Relaxed structures from a DFT study of these cases:
- the reaction Ru(EtCp)2 → C14H17Ru* + H* (by C-H scission; Ru(EtCp)2 = bis(ethylcyclopentadienyl)ruthenium) on bare Co(0001)
- the reaction Ru(EtCp)2 → Ru(EtCp)* + EtCp* (Ru(EtCp)2 = bis(ethylcyclopentadienyl)ruthenium) on bare Co(0001)
- bis(ethylcyclopentadienyl)ruthenium adsorbed on bare Co(0001)

They can include metastable forms and reference structures, such as a clean host or a free molecule. Learned potentials proposed many of the starting structures, and made any amorphous part.

A slab (C14Co64H18Ru, net moment 114.6 μB), relaxed in r2SCAN+rVV10 with the first 32 atoms held:
97
Lattice="9.8533 0 0 -4.9267 8.5332 0 0 0 27.5" pbc="T T F"
Co 0 1.422 6
Co 2.463 1.422 6
Co 4.927 1.422 6
Co 7.39 1.422 6
Co -1.232 3.556 6
Co 1.232 3.556 6
Co 3.695 3.556 6
Co 6.158 3.556 6
Co -2.463 5.689 6
Co 0 5.689 6
Co 2.463 5.689 6
Co 4.927 5.689 6
Co -3.695 7.822 6
Co -1.232 7.822 6
Co 1.232 7.822 6
Co 3.695 7.822 6
Co 1.232 0.711 8.001
Co 3.695 0.711 8.001
Co 6.158 0.711 8.001
Co 8.622 0.711 8.001
Co 0 2.844 8.001
Co 2.463 2.844 8.001
Co 4.927 2.844 8.001
Co 7.39 2.844 8.001
Co -1.232 4.978 8.001
Co 1.232 4.978 8.001
Co 3.695 4.978 8.001
Co 6.158 4.978 8.001
Co -2.463 7.111 8.001
Co 0 7.111 8.001
Co 2.463 7.111 8.001
Co 4.927 7.111 8.001
Co 7.385 1.429 10.045
Co 0.008 1.417 10.067
Co 2.459 1.417 10.123
Co 4.909 1.418 10.069
Co -1.239 3.56 10.051
Co 1.24 3.554 10.065
Co 3.68 3.553 10.068
Co 6.156 3.559 10.054
Co -2.468 5.693 10.055
Co -0.006 5.689 10.054
Co 2.459 5.692 10.064
Co 4.924 5.688 10.053
Co -3.7 7.837 10.076
Co -1.235 7.837 10.078
Co 1.231 7.821 10.056
Co 3.686 7.82 10.054
Co -0.031 2.864 11.947
Co 6.163 0.712 11.965
Co 8.606 0.711 11.961
Co 7.386 2.841 11.989
Co 4.95 2.862 11.957
Co -1.235 4.982 11.985
Co 1.228 4.984 11.983
Co 3.694 4.982 11.986
Co 6.151 4.981 11.988
Co -2.465 7.091 11.97
Co 0.005 7.107 11.976
Co 2.46 7.11 11.988
Co 4.915 7.105 11.97
Co 1.204 0.708 12.079
Co 3.713 0.706 12.08
Co 2.461 2.86 12.052
H 2.481 2.75 13.903
C 2.451 1.627 13.964
C 1.251 0.913 14.426
H 0.238 1.283 14.356
C 3.594 0.869 14.493
H 4.627 1.182 14.452
H 5.631 6.41 14.786
H 0.298 3.792 14.894
H 3.766 8.01 15.007
C -3.268 8.255 15.12
C -1.842 8.239 15.152
H -1.067 4.719 15.501
C 5.677 7.166 15.588
H -1.235 7.451 15.576
C -0.065 4.366 15.753
H 0.582 5.24 15.854
C 4.265 7.636 15.906
Ru 2.38 1.502 16.186
H 3.66 6.813 16.291
H 2.734 4.366 16.521
H -3.723 6.671 16.452
H 4.276 8.436 16.651
H -0.804 2.702 16.909
C -0.083 3.518 17.019
C 2.539 3.474 17.099
C 1.245 2.931 17.387
H 4.601 2.76 17.601
C 3.533 2.616 17.661
H -0.438 4.126 17.861
C 1.454 1.727 18.137
C 2.862 1.531 18.302
H 0.675 1.082 18.513
H 3.332 0.712 18.824

A slab (C14Co64H18Ru, net moment 114.6 μB), relaxed in r2SCAN+rVV10 with the first 32 atoms held:
97
Lattice="9.8533 0 0 -4.9267 8.5332 0 0 0 27.5" pbc="T T F"
Co 0 1.422 6
Co 2.463 1.422 6
Co 4.927 1.422 6
Co 7.39 1.422 6
Co -1.232 3.556 6
Co 1.232 3.556 6
Co 3.695 3.556 6
Co 6.158 3.556 6
Co -2.463 5.689 6
Co 0 5.689 6
Co 2.463 5.689 6
Co 4.927 5.689 6
Co -3.695 7.822 6
Co -1.232 7.822 6
Co 1.232 7.822 6
Co 3.695 7.822 6
Co 1.232 0.711 8.001
Co 3.695 0.711 8.001
Co 6.158 0.711 8.001
Co 8.622 0.711 8.001
Co 0 2.844 8.001
Co 2.463 2.844 8.001
Co 4.927 2.844 8.001
Co 7.39 2.844 8.001
Co -1.232 4.978 8.001
Co 1.232 4.978 8.001
Co 3.695 4.978 8.001
Co 6.158 4.978 8.001
Co -2.463 7.111 8.001
Co 0 7.111 8.001
Co 2.463 7.111 8.001
Co 4.927 7.111 8.001
Co 2.452 1.426 10.043
Co 4.921 1.436 10.026
Co 7.391 1.431 10.037
Co 3.683 3.562 10.045
Co -2.458 5.68 10.046
Co 4.924 5.693 10.048
Co 3.689 7.831 10.045
Co -0.004 1.439 10.126
Co -1.214 3.559 10.115
Co 1.204 3.557 10.114
Co 6.167 3.558 10.056
Co -0.002 5.689 10.103
Co 2.446 5.677 10.057
Co -3.704 7.839 10.05
Co -1.225 7.813 10.052
Co 1.22 7.815 10.054
Co 3.709 0.712 11.927
Co 6.134 0.719 11.928
Co -2.483 7.11 11.933
Co 2.467 7.099 11.946
Co 1.285 0.725 12.034
Co 8.555 0.71 12.003
Co 2.482 2.857 11.964
Co 4.928 2.852 11.951
Co 7.388 2.86 11.999
Co 3.681 4.989 11.967
Co 6.154 4.989 11.97
Co 0.003 7.104 12.029
Co 4.923 7.117 11.963
Co -1.26 4.974 12.062
Co 1.216 4.957 12.088
Co 0.045 2.852 12.289
C -0.847 1.713 13.733
H 8.604 0.635 13.754
H 0.133 7.735 13.825
H 1.191 0.859 13.953
C 0.598 1.81 13.952
H 3.548 2.298 14.413
H -2.377 6.883 14.433
Ru -0.306 4.632 14.5
H 2.697 6.608 14.51
C -0.133 6.921 14.521
C -1.471 2.643 14.703
H 3.281 4.012 14.703
H 7.312 2.692 14.864
C -1.46 6.564 14.911
C 0.808 2.713 15.109
C 3.344 3.038 15.195
C 0.805 6.364 15.448
H 6.948 0.282 15.514
C 2.264 6.662 15.518
C -0.488 2.936 15.69
C 2.058 2.712 15.938
H 4.203 3.043 15.871
C -1.355 5.75 16.066
H 2.766 5.894 16.114
C 2.519 8.048 16.112
H 3.587 8.276 16.128
H 2.158 1.713 16.39
C 0.033 5.653 16.409
H -2.181 5.307 16.604
H -0.677 3.172 16.73
H 1.926 3.408 16.772
H 2.136 8.119 17.133
H 0.441 5.13 17.262

A slab (C14Co64H18Ru, net moment 114.6 μB), relaxed in r2SCAN+rVV10 with the first 32 atoms held:
97
Lattice="9.8533 0 0 -4.9267 8.5332 0 0 0 27.5" pbc="T T F"
Co 0 1.422 6
Co 2.463 1.422 6
Co 4.927 1.422 6
Co 7.39 1.422 6
Co -1.232 3.556 6
Co 1.232 3.556 6
Co 3.695 3.556 6
Co 6.158 3.556 6
Co -2.463 5.689 6
Co 0 5.689 6
Co 2.463 5.689 6
Co 4.927 5.689 6
Co -3.695 7.822 6
Co -1.232 7.822 6
Co 1.232 7.822 6
Co 3.695 7.822 6
Co 1.232 0.711 8.001
Co 3.695 0.711 8.001
Co 6.158 0.711 8.001
Co 8.622 0.711 8.001
Co 0 2.844 8.001
Co 2.463 2.844 8.001
Co 4.927 2.844 8.001
Co 7.39 2.844 8.001
Co -1.232 4.978 8.001
Co 1.232 4.978 8.001
Co 3.695 4.978 8.001
Co 6.158 4.978 8.001
Co -2.463 7.111 8.001
Co 0 7.111 8.001
Co 2.463 7.111 8.001
Co 4.927 7.111 8.001
Co 1.247 3.545 10.045
Co -1.238 3.555 10.044
Co -2.465 5.688 10.049
Co 2.465 5.695 10.033
Co 4.929 5.691 10.039
Co -3.691 7.822 10.042
Co -0.015 1.416 10.055
Co 2.475 1.426 10.063
Co 4.931 1.418 10.124
Co 7.375 1.416 10.105
Co 3.705 3.543 10.072
Co 6.151 3.546 10.069
Co -0.001 5.705 10.05
Co -1.225 7.827 10.07
Co 1.229 7.842 10.098
Co 3.69 7.831 10.068
Co 1.224 0.7 11.944
Co -0.001 2.861 11.94
Co 1.213 4.963 11.931
Co 3.716 4.99 11.937
Co 3.676 0.691 12.048
Co 8.632 0.736 12.045
Co 2.488 2.844 12.006
Co 7.383 2.885 11.988
Co -1.232 4.99 11.961
Co 6.151 4.984 11.968
Co -2.468 7.104 11.967
Co -0.023 7.124 12.027
Co 2.463 7.058 11.986
Co 4.933 7.114 11.96
Co 4.935 2.842 12.074
Co 6.18 0.726 12.196
C 1.708 7.919 13.702
H 2.114 3.444 13.79
H 2.422 7.026 13.771
C 7.299 0.688 13.902
H 8.422 0.674 13.953
H -1.636 3.58 14.326
H 1.379 0.909 14.381
Ru 4.429 1.362 14.475
C 2.614 2.769 14.504
C 0.591 7.875 14.682
H 6.647 4.186 14.843
C 2.164 1.468 14.873
H 0.013 6.977 14.867
C 6.632 1.337 15.06
H -2.561 7.024 15.093
C 7.569 3.72 15.2
C 3.592 3.205 15.442
H 4.084 4.166 15.444
C 5.79 0.339 15.661
H -4.069 7.638 15.763
C 7.291 2.398 15.892
H -1.772 4.417 15.868
C 2.87 1.065 16.037
C -3.069 7.284 16.026
H 8.246 1.983 16.253
C 3.736 2.159 16.395
H -3.185 6.374 16.616
H 5.516 0.306 16.708
H 6.681 2.57 16.785
C -2.291 8.337 16.807
H -1.335 7.921 17.142
H 4.382 2.184 17.26
H 2.091 0.062 17.724

A slab (C14Co64H18Ru, net moment 114.6 μB), relaxed in r2SCAN+rVV10 with the first 32 atoms held:
97
Lattice="9.8533 0 0 -4.9267 8.5332 0 0 0 27.5" pbc="T T F"
Co 0 1.422 6
Co 2.463 1.422 6
Co 4.927 1.422 6
Co 7.39 1.422 6
Co -1.232 3.556 6
Co 1.232 3.556 6
Co 3.695 3.556 6
Co 6.158 3.556 6
Co -2.463 5.689 6
Co 0 5.689 6
Co 2.463 5.689 6
Co 4.927 5.689 6
Co -3.695 7.822 6
Co -1.232 7.822 6
Co 1.232 7.822 6
Co 3.695 7.822 6
Co 1.232 0.711 8.001
Co 3.695 0.711 8.001
Co 6.158 0.711 8.001
Co 8.622 0.711 8.001
Co 0 2.844 8.001
Co 2.463 2.844 8.001
Co 4.927 2.844 8.001
Co 7.39 2.844 8.001
Co -1.232 4.978 8.001
Co 1.232 4.978 8.001
Co 3.695 4.978 8.001
Co 6.158 4.978 8.001
Co -2.463 7.111 8.001
Co 0 7.111 8.001
Co 2.463 7.111 8.001
Co 4.927 7.111 8.001
Co -1.236 7.83 10.046
Co -0.015 1.42 10.067
Co 2.461 1.426 10.055
Co 4.919 1.427 10.054
Co 7.397 1.421 10.066
Co -1.236 3.559 10.064
Co 1.23 3.554 10.053
Co 3.691 3.559 10.056
Co 6.152 3.555 10.055
Co -2.464 5.687 10.055
Co -0.009 5.686 10.053
Co 2.459 5.703 10.075
Co 4.924 5.703 10.077
Co -3.711 7.818 10.07
Co 1.241 7.817 10.066
Co 3.692 7.817 10.121
Co 1.254 0.731 11.957
Co 3.691 0.708 11.994
Co 6.126 0.73 11.951
Co -0.003 2.848 11.985
Co 2.458 2.847 11.989
Co 4.925 2.847 11.992
Co 7.385 2.85 11.984
Co -1.236 4.976 11.988
Co 1.219 4.969 11.97
Co 3.695 4.957 11.967
Co 6.163 4.973 11.976
Co -2.457 7.111 11.965
Co -0.015 7.111 11.959
Co 8.615 0.728 12.05
Co 2.44 7.103 12.073
Co 4.95 7.111 12.079
H 8.565 0.606 13.886
C 3.681 8.014 13.931
H 1.488 7.525 14.307
C 2.524 7.223 14.385
C 4.862 7.332 14.482
H -3.98 7.711 14.453
H 1.781 4.408 14.63
C 3 6.06 15.086
C 4.424 6.138 15.138
C 2.136 4.927 15.535
H 5.08 5.402 15.576
H 6.199 1.85 15.71
H 3.669 3.444 15.896
H 1.24 5.325 16.021
H 0.138 8.116 16.015
H 3.96 0.947 16.155
Ru 3.571 7.893 16.15
C 2.848 3.927 16.432
H -1.031 2.229 16.488
C 4.819 0.46 16.617
C 6 1.419 16.698
H 2.16 3.142 16.754
C 8.582 1.339 17.053
C 7.263 0.803 17.222
H 5.733 2.264 17.346
H 3.257 4.411 17.323
H 4.518 0.113 17.608
C 9.516 0.487 17.718
H 0.732 0.626 17.762
C 2.468 8.14 18.002
H 1.661 7.49 18.302
C 3.855 7.942 18.299
H 4.27 7.126 18.871

A slab (C14Co64H18Ru, net moment 114.5 μB), relaxed in r2SCAN+rVV10 with the first 32 atoms held:
97
Lattice="9.8533 0 0 -4.9267 8.5332 0 0 0 27.5" pbc="T T F"
Co 0 1.422 6
Co 2.463 1.422 6
Co 4.927 1.422 6
Co 7.39 1.422 6
Co -1.232 3.556 6
Co 1.232 3.556 6
Co 3.695 3.556 6
Co 6.158 3.556 6
Co -2.463 5.689 6
Co 0 5.689 6
Co 2.463 5.689 6
Co 4.927 5.689 6
Co -3.695 7.822 6
Co -1.232 7.822 6
Co 1.232 7.822 6
Co 3.695 7.822 6
Co 1.232 0.711 8.001
Co 3.695 0.711 8.001
Co 6.158 0.711 8.001
Co 8.622 0.711 8.001
Co 0 2.844 8.001
Co 2.463 2.844 8.001
Co 4.927 2.844 8.001
Co 7.39 2.844 8.001
Co -1.232 4.978 8.001
Co 1.232 4.978 8.001
Co 3.695 4.978 8.001
Co 6.158 4.978 8.001
Co -2.463 7.111 8.001
Co 0 7.111 8.001
Co 2.463 7.111 8.001
Co 4.927 7.111 8.001
Co 7.387 1.428 10.035
Co -1.233 3.556 10.041
Co 6.14 3.554 10.047
Co -2.471 5.706 10.046
Co -0.007 5.689 10.035
Co 1.231 7.823 10.038
Co 0.012 1.418 10.066
Co 4.908 1.42 10.067
Co 1.24 3.547 10.064
Co 3.681 3.554 10.095
Co 2.468 5.687 10.053
Co 4.909 5.701 10.076
Co -3.701 7.837 10.099
Co -1.237 7.841 10.066
Co 3.7 7.821 10.054
Co 2.458 1.424 10.15
Co 8.589 0.734 11.941
Co 1.197 4.994 11.935
Co 6.174 4.97 11.936
Co 6.168 0.693 11.953
Co -0.008 2.848 11.961
Co 4.947 2.805 11.998
Co 7.395 2.85 11.959
Co -1.232 4.969 11.958
Co 3.677 4.991 12.04
Co -2.416 7.114 11.992
Co 0.023 7.113 11.952
Co 2.459 7.114 11.961
Co 4.903 7.125 12.044
Co 1.184 0.724 12.144
Co 3.699 0.711 12.092
Co 2.427 2.872 12.13
C 3.36 3.807 13.75
H 3.758 4.912 13.769
H 4.995 7.103 13.774
C -4.093 7.993 13.774
H -2.144 6.78 13.897
H 5.361 2.696 13.967
C 4.326 2.822 14.32
C -2.749 7.613 14.292
Ru 2.464 1.415 14.474
H 1.278 4.136 14.597
H -0.459 1.07 14.717
C 2.22 3.61 14.686
C 0.469 0.514 14.757
H 0.132 7.632 15.178
H -0.562 6.022 15.274
C -2.554 8.038 15.63
C 4 2.488 15.662
C 1.283 0.385 15.926
C 2.687 3.006 15.892
C -0.307 6.905 15.866
H 6.548 3.386 16.153
H 5.506 1.109 16.262
H 0.456 6.607 16.588
C -1.534 7.476 16.57
C 4.978 1.976 16.667
H 2.153 2.978 16.833
H 1.091 0.841 16.888
C 5.993 3.064 17.036
H -2.022 6.682 17.15
H -1.241 8.238 17.295
H 5.492 3.94 17.453
H 4.451 1.647 17.566
H 6.71 2.694 17.773

A slab (C14Co64H18Ru, net moment 114.6 μB), relaxed in r2SCAN+rVV10 with the first 32 atoms held:
97
Lattice="9.8533 0 0 -4.9267 8.5332 0 0 0 27.5" pbc="T T F"
Co 0 1.422 6
Co 2.463 1.422 6
Co 4.927 1.422 6
Co 7.39 1.422 6
Co -1.232 3.556 6
Co 1.232 3.556 6
Co 3.695 3.556 6
Co 6.158 3.556 6
Co -2.463 5.689 6
Co 0 5.689 6
Co 2.463 5.689 6
Co 4.927 5.689 6
Co -3.695 7.822 6
Co -1.232 7.822 6
Co 1.232 7.822 6
Co 3.695 7.822 6
Co 1.232 0.711 8.001
Co 3.695 0.711 8.001
Co 6.158 0.711 8.001
Co 8.622 0.711 8.001
Co 0 2.844 8.001
Co 2.463 2.844 8.001
Co 4.927 2.844 8.001
Co 7.39 2.844 8.001
Co -1.232 4.978 8.001
Co 1.232 4.978 8.001
Co 3.695 4.978 8.001
Co 6.158 4.978 8.001
Co -2.463 7.111 8.001
Co 0 7.111 8.001
Co 2.463 7.111 8.001
Co 4.927 7.111 8.001
Co 2.459 5.687 10.049
Co -0.004 1.42 10.093
Co 2.446 1.416 10.069
Co 4.923 1.426 10.059
Co 7.396 1.418 10.068
Co -1.242 3.558 10.052
Co 1.23 3.559 10.05
Co 3.696 3.554 10.052
Co 6.152 3.555 10.057
Co -2.468 5.692 10.052
Co -0.004 5.691 10.064
Co 4.924 5.707 10.066
Co -3.707 7.831 10.102
Co -1.235 7.826 10.053
Co 1.224 7.828 10.052
Co 3.695 7.824 10.092
Co 3.697 0.718 11.976
Co 6.153 0.712 11.985
Co 8.615 0.707 12.047
Co 4.925 2.845 11.992
Co 7.386 2.843 11.985
Co -0.008 2.89 11.961
Co 2.466 2.853 11.969
Co -1.234 4.98 11.982
Co 1.228 4.98 11.988
Co 3.69 4.97 11.965
Co 6.157 4.97 11.968
Co -2.436 7.1 11.971
Co -0.003 7.113 11.986
Co 2.42 7.091 11.96
Co 1.232 0.729 12.064
Co 4.925 7.102 12.062
H 8.671 0.576 13.924
C 9.669 0.075 13.988
H 1.164 1.846 14.445
H 4.125 6.451 14.369
C 4.892 7.212 14.421
C 1.007 0.777 14.477
H -2.905 5.159 14.563
C -3.675 7.06 15.048
H 7.539 2.377 15.14
C -3.049 8.343 15.074
H 5.784 2.4 15.253
H 2.866 0.021 15.454
C -3.089 5.754 15.474
H -1.012 6.339 15.629
H 6.531 0.085 15.655
C 6.698 2.23 15.826
H 6.017 5.197 16.045
C -1.788 5.885 16.25
Ru 4.922 8.441 16.197
C 6.709 0.835 16.434
H 6.761 2.996 16.602
H -1.425 4.903 16.557
H 5.871 0.739 17.137
H -1.919 6.499 17.145
C 7.977 0.497 17.16
H -0.811 2.458 17.364
H 2.861 6.82 17.449
C 9.02 1.397 17.558
C 3.434 7.723 17.603
C 0.181 0.652 18.233
C 4.699 7.814 18.261
H 1.091 1.053 18.653
H 5.246 6.996 18.704

A slab (C14Co64H18Ru, net moment 114.6 μB), relaxed in r2SCAN+rVV10 with the first 32 atoms held:
97
Lattice="9.8533 0 0 -4.9267 8.5332 0 0 0 27.5" pbc="T T F"
Co 0 1.422 6
Co 2.463 1.422 6
Co 4.927 1.422 6
Co 7.39 1.422 6
Co -1.232 3.556 6
Co 1.232 3.556 6
Co 3.695 3.556 6
Co 6.158 3.556 6
Co -2.463 5.689 6
Co 0 5.689 6
Co 2.463 5.689 6
Co 4.927 5.689 6
Co -3.695 7.822 6
Co -1.232 7.822 6
Co 1.232 7.822 6
Co 3.695 7.822 6
Co 1.232 0.711 8.001
Co 3.695 0.711 8.001
Co 6.158 0.711 8.001
Co 8.622 0.711 8.001
Co 0 2.844 8.001
Co 2.463 2.844 8.001
Co 4.927 2.844 8.001
Co 7.39 2.844 8.001
Co -1.232 4.978 8.001
Co 1.232 4.978 8.001
Co 3.695 4.978 8.001
Co 6.158 4.978 8.001
Co -2.463 7.111 8.001
Co 0 7.111 8.001
Co 2.463 7.111 8.001
Co 4.927 7.111 8.001
Co 0.008 1.425 10.039
Co 7.394 1.426 10.04
Co -1.229 3.557 10.044
Co 6.138 3.554 10.046
Co -2.459 5.703 10.042
Co 0.01 5.685 10.045
Co 1.23 7.831 10.043
Co 2.476 1.439 10.129
Co 4.923 1.442 10.054
Co 1.252 3.544 10.09
Co 3.671 3.555 10.116
Co 2.468 5.687 10.063
Co 4.909 5.699 10.068
Co -3.704 7.813 10.083
Co -1.239 7.83 10.062
Co 3.706 7.819 10.059
Co 8.6 0.735 11.933
Co 6.188 4.983 11.908
Co 1.189 0.717 12.013
Co 6.167 0.71 11.959
Co 4.952 2.822 12.048
Co -0.006 2.852 11.97
Co 7.389 2.852 11.96
Co -1.22 4.975 11.956
Co 1.213 4.975 11.97
Co -2.43 7.126 12.011
Co 0.019 7.107 11.961
Co 2.446 7.118 11.978
Co 3.746 0.677 12.053
Co 3.7 4.982 12.069
Co 4.91 7.132 12.11
Co 2.454 2.825 12.226
H 3.623 6.472 13.002
C -4.056 7.833 13.746
C 3.855 3.604 13.791
C 5.039 2.758 14.025
H 4.011 4.685 13.996
H -2.462 6.263 14.112
Ru 2.525 0.791 14.248
H 5.969 3.255 14.306
H -0.421 0.983 14.503
C -2.991 7.145 14.464
C 2.768 2.985 14.63
H 6.039 0.079 14.732
C 0.395 0.297 14.686
C 4.622 1.656 14.929
H 1.885 3.562 14.881
H 7.402 2.042 15.393
C 5.655 0.745 15.519
H -0.329 6.54 15.494
C 3.418 2.094 15.571
C -2.816 7.7 15.761
C 1.14 0.21 15.891
H -1.41 5.232 15.964
C 6.838 1.488 16.148
H 5.19 0.099 16.266
C -0.913 6.136 16.324
H 7.525 0.781 16.618
H 3.13 1.911 16.601
H 0.986 0.82 16.771
C -1.929 7.153 16.835
H 6.502 2.199 16.908
H -0.224 5.844 17.118
H -1.425 7.978 17.349
H -2.566 6.683 17.595

A slab (C14Co64H18Ru, net moment 114.9 μB), relaxed in r2SCAN+rVV10 with the first 32 atoms held:
97
Lattice="9.8533 0 0 -4.9267 8.5332 0 0 0 27.5" pbc="T T F"
Co 0 1.422 6
Co 2.463 1.422 6
Co 4.927 1.422 6
Co 7.39 1.422 6
Co -1.232 3.556 6
Co 1.232 3.556 6
Co 3.695 3.556 6
Co 6.158 3.556 6
Co -2.463 5.689 6
Co 0 5.689 6
Co 2.463 5.689 6
Co 4.927 5.689 6
Co -3.695 7.822 6
Co -1.232 7.822 6
Co 1.232 7.822 6
Co 3.695 7.822 6
Co 1.232 0.711 8.001
Co 3.695 0.711 8.001
Co 6.158 0.711 8.001
Co 8.622 0.711 8.001
Co 0 2.844 8.001
Co 2.463 2.844 8.001
Co 4.927 2.844 8.001
Co 7.39 2.844 8.001
Co -1.232 4.978 8.001
Co 1.232 4.978 8.001
Co 3.695 4.978 8.001
Co 6.158 4.978 8.001
Co -2.463 7.111 8.001
Co 0 7.111 8.001
Co 2.463 7.111 8.001
Co 4.927 7.111 8.001
Co 2.471 1.442 10.035
Co 7.376 1.431 10.031
Co 4.91 5.675 10.045
Co 1.226 7.813 10.048
Co -0.008 1.417 10.068
Co 4.92 1.434 10.06
Co -1.228 3.564 10.053
Co 1.233 3.55 10.072
Co 3.689 3.563 10.121
Co 6.142 3.556 10.064
Co -2.47 5.694 10.067
Co 0.002 5.687 10.062
Co 2.47 5.69 10.074
Co -3.699 7.823 10.057
Co -1.241 7.824 10.067
Co 3.696 7.836 10.068
Co 6.154 0.693 11.945
Co 1.272 0.736 11.985
Co 3.697 0.707 11.977
Co 8.553 0.753 12.03
Co -0.012 2.823 12.01
Co 7.396 2.861 11.951
Co -1.234 4.98 11.979
Co 1.244 4.972 11.981
Co 6.157 4.983 11.977
Co -2.482 7.122 12.026
Co -0.003 7.111 11.976
Co 2.477 7.14 12.005
Co 4.924 7.078 11.997
Co 2.433 2.832 12.062
Co 4.951 2.824 12.064
Co 3.698 5.024 12.081
Ru 0.021 0.022 13.863
C 3.54 2.396 13.996
C 4.828 3.061 14.089
C 2.483 3.378 14.068
C 4.535 4.486 14.068
C 3.118 4.688 14.101
H 3.409 1.356 14.281
H 5.261 5.237 14.355
H 1.5 3.18 14.475
H 2.628 5.582 14.464
H 6.067 1.421 14.638
H 6.911 2.956 14.586
H -1.426 7.712 14.652
C 5.967 2.484 14.888
H -3.025 6.008 15.521
H 7.517 0.141 15.623
H -0.687 2.278 15.602
C 8.593 0.118 15.688
C -0.388 1.243 15.682
C -1.488 7.492 15.723
C 0.953 0.759 15.775
H 1.84 1.371 15.814
H 4.112 6.464 15.834
C 4.473 7.479 15.781
C -4.008 7.867 15.846
H -0.707 6.763 15.949
C -2.858 6.936 16.077
H -1.264 8.404 16.283
C 5.751 2.662 16.394
H 4.822 2.184 16.713
H 5.686 3.721 16.655
H 6.573 2.222 16.964
H -2.873 6.655 17.139

A slab (C14Co64H18Ru, net moment 114.4 μB), relaxed in r2SCAN+rVV10 with the first 32 atoms held:
97
Lattice="9.8533 0 0 -4.9267 8.5332 0 0 0 27.5" pbc="T T F"
Co 0 1.422 6
Co 2.463 1.422 6
Co 4.927 1.422 6
Co 7.39 1.422 6
Co -1.232 3.556 6
Co 1.232 3.556 6
Co 3.695 3.556 6
Co 6.158 3.556 6
Co -2.463 5.689 6
Co 0 5.689 6
Co 2.463 5.689 6
Co 4.927 5.689 6
Co -3.695 7.822 6
Co -1.232 7.822 6
Co 1.232 7.822 6
Co 3.695 7.822 6
Co 1.232 0.711 8.001
Co 3.695 0.711 8.001
Co 6.158 0.711 8.001
Co 8.622 0.711 8.001
Co 0 2.844 8.001
Co 2.463 2.844 8.001
Co 4.927 2.844 8.001
Co 7.39 2.844 8.001
Co -1.232 4.978 8.001
Co 1.232 4.978 8.001
Co 3.695 4.978 8.001
Co 6.158 4.978 8.001
Co -2.463 7.111 8.001
Co 0 7.111 8.001
Co 2.463 7.111 8.001
Co 4.927 7.111 8.001
Co 2.459 5.692 10.024
Co 4.932 5.694 10.03
Co 1.224 7.82 10.043
Co -0.003 1.421 10.073
Co 2.487 1.423 10.082
Co 4.918 1.418 10.09
Co 7.398 1.423 10.061
Co 1.238 3.541 10.054
Co 3.697 3.546 10.062
Co 6.151 3.549 10.058
Co -1.231 3.558 10.061
Co -2.463 5.702 10.069
Co -0.01 5.689 10.052
Co -3.689 7.827 10.08
Co -1.244 7.838 10.099
Co 3.7 7.837 10.062
Co 1.235 4.973 11.945
Co 3.695 5 11.907
Co 2.474 7.117 11.943
Co 1.209 0.722 12.01
Co 6.192 0.702 11.954
Co -0.002 2.845 11.999
Co 2.425 2.845 12.037
Co 4.909 2.846 12.038
Co 7.386 2.837 11.979
Co -1.244 4.979 11.977
Co 6.157 4.971 11.965
Co -0.01 7.106 11.969
Co 4.933 7.091 11.997
Co 3.706 0.681 12.136
Co 8.646 0.71 12.061
Co -2.48 7.118 12.073
C 3.644 2.159 13.745
H 4.561 2.774 13.935
C 2.321 2.736 14.048
H 2.454 7.342 14.132
C 3.668 0.764 14.213
Ru -4.495 8.316 14.167
H 0.086 6.722 14.288
H 5.801 0.568 14.397
H 2.233 3.761 14.401
H 4.342 5.466 14.493
C 3.349 7.448 14.735
C 1.558 1.705 14.769
H -2.573 5.414 14.763
C 4.896 0.264 14.945
C 2.375 0.536 14.907
C 4.322 6.438 14.966
C -0.008 7.303 15.219
C 8.6 0.046 15.547
H 0.838 2.042 15.505
H 6.151 4.253 15.45
H 8.039 0.967 15.611
C 6.905 5.002 15.705
H -0.93 6.973 15.698
H -2.488 8.515 15.837
H 4.936 0.795 15.911
C 5.243 6.9 15.948
H 0.828 7.032 15.867
H -2.126 4.487 16.204
C 4.828 8.222 16.306
C 6.327 6.099 16.591
H -2.732 6.772 16.931
H 0.404 0.323 17.022
H 5.917 5.655 17.507
